Relaxed structures: F-43m GaAs(110) on P-4m2 InGaP2(100) [zincblende (110)]

1 cell of GaAs(110) on 1 of InGaP2(100), with [1-10] along [010]; the film is strained by +1.1% and −0.3% in the plane and −0.2% along its normal. The learned potential PET-MAD placed the film on the substrate, for up to three pairs of terminations. DFT then relaxed up to 6 Å on each side of the interface, with the rest of the substrate held and the rest of the film rigid, and the same atoms of each slab alone.

The interface (12 As, 18 Ga, 6 In and 12 P atoms), relaxed in r2SCAN+rVV10:
48
Lattice="3.9847 0 0 0 5.7092 0 0 0 60.48" pbc="T T F"
P 1.987 3.951 7.176
In 3.978 5.305 7.743
P 0.001 1.534 9.316
Ga 1.994 2.845 9.286
P 1.992 4.134 11.316
In 0.001 5.697 11.348
P 0 1.548 13.317
Ga 1.992 2.855 13.317
In 0 0 15.309
P 1.992 4.161 15.309
P 0 1.548 17.301
Ga 1.992 2.855 17.301
In 0 0 19.294
P 1.992 4.161 19.294
P 0 1.548 21.286
Ga 1.992 2.855 21.286
In 0 0 23.278
P 1.992 4.161 23.278
P 3.983 1.544 25.281
Ga 1.992 2.848 25.25
P 1.988 4.158 27.225
In 3.981 0.005 27.29
Ga 1.988 2.877 29.211
P 3.98 1.553 29.304
As 1.99 4.403 31.142
Ga 3.983 0.128 31.177
Ga 1.99 2.983 33.144
As 3.981 1.553 33.162
Ga 3.983 0.125 35.144
As 1.99 4.409 35.138
As 3.982 1.555 37.129
Ga 1.99 2.982 37.129
Ga 3.982 0.128 39.123
As 1.99 4.409 39.123
As 3.982 1.555 41.116
Ga 1.99 2.982 41.116
Ga 3.982 0.128 43.109
As 1.99 4.409 43.109
As 3.982 1.555 45.102
Ga 1.99 2.982 45.102
Ga 3.982 0.128 47.095
As 1.99 4.409 47.095
As 3.984 1.529 49.102
Ga 1.992 2.967 49.071
As 1.994 4.421 51.063
Ga 0.003 0.141 51.163
Ga 1.987 2.579 52.63
As 3.981 1.382 53.304

The strained slab of F-43m GaAs(110) alone (12 As and 12 Ga atoms), relaxed in r2SCAN+rVV10:
24
Lattice="3.9847 0 0 0 5.7092 0 0 0 35.84" pbc="T T F"
As 1.982 4.232 6.731
Ga 3.974 5.431 7.399
Ga 1.988 2.995 8.871
As 3.979 1.564 8.966
As 1.99 4.386 10.929
Ga 3.984 0.115 10.959
As 3.982 1.555 12.935
Ga 1.99 2.982 12.935
Ga 3.982 0.128 14.928
As 1.99 4.409 14.928
As 3.982 1.555 16.921
Ga 1.99 2.982 16.921
Ga 3.982 0.128 18.914
As 1.99 4.409 18.914
As 3.982 1.555 20.907
Ga 1.99 2.982 20.907
Ga 3.982 0.128 22.901
As 1.99 4.409 22.901
As 3.984 1.529 24.908
Ga 1.992 2.967 24.877
As 1.994 4.421 26.868
Ga 0.003 0.141 26.968
Ga 1.987 2.579 28.436
As 3.981 1.382 29.109

The interface (12 As, 18 Ga, 6 In and 12 P atoms), relaxed in r2SCAN+rVV10:
48
Lattice="3.9847 0 0 0 5.7092 0 0 0 60.48" pbc="T T F"
P 3.98 1.449 7.067
Ga 1.989 2.497 7.761
In 0.002 0.016 9.204
P 1.992 4.179 9.379
P 0.002 1.523 11.288
Ga 1.995 2.837 11.352
In 0 0 13.311
P 1.992 4.161 13.311
P 0 1.548 15.303
Ga 1.992 2.855 15.303
In 0 0 17.296
P 1.992 4.161 17.296
P 0 1.548 19.288
Ga 1.992 2.855 19.288
In 0 0 21.28
P 1.992 4.161 21.28
P 0 1.548 23.273
Ga 1.992 2.855 23.273
In 0.001 0.002 25.264
P 1.993 4.161 25.256
Ga 1.992 2.851 27.236
P 3.984 1.552 27.256
P 1.992 4.167 29.208
In 0 0.003 29.252
Ga 1.992 2.958 31.24
As 3.984 1.554 31.343
As 1.993 4.404 33.236
Ga 0.002 0.115 33.3
Ga 1.996 2.976 35.235
As 0.004 1.551 35.268
Ga 0.006 0.114 37.238
As 1.998 4.396 37.238
As 0.006 1.542 39.232
Ga 1.998 2.969 39.232
Ga 0.006 0.114 41.225
As 1.998 4.396 41.225
As 0.006 1.542 43.218
Ga 1.998 2.969 43.218
Ga 0.006 0.114 45.211
As 1.998 4.396 45.211
As 0.006 1.542 47.204
Ga 1.998 2.969 47.204
Ga 0.008 0.099 49.18
As 2 4.37 49.211
As 0.01 1.553 51.172
Ga 2.003 2.983 51.272
Ga 0.003 5.42 52.739
As 1.997 4.224 53.413
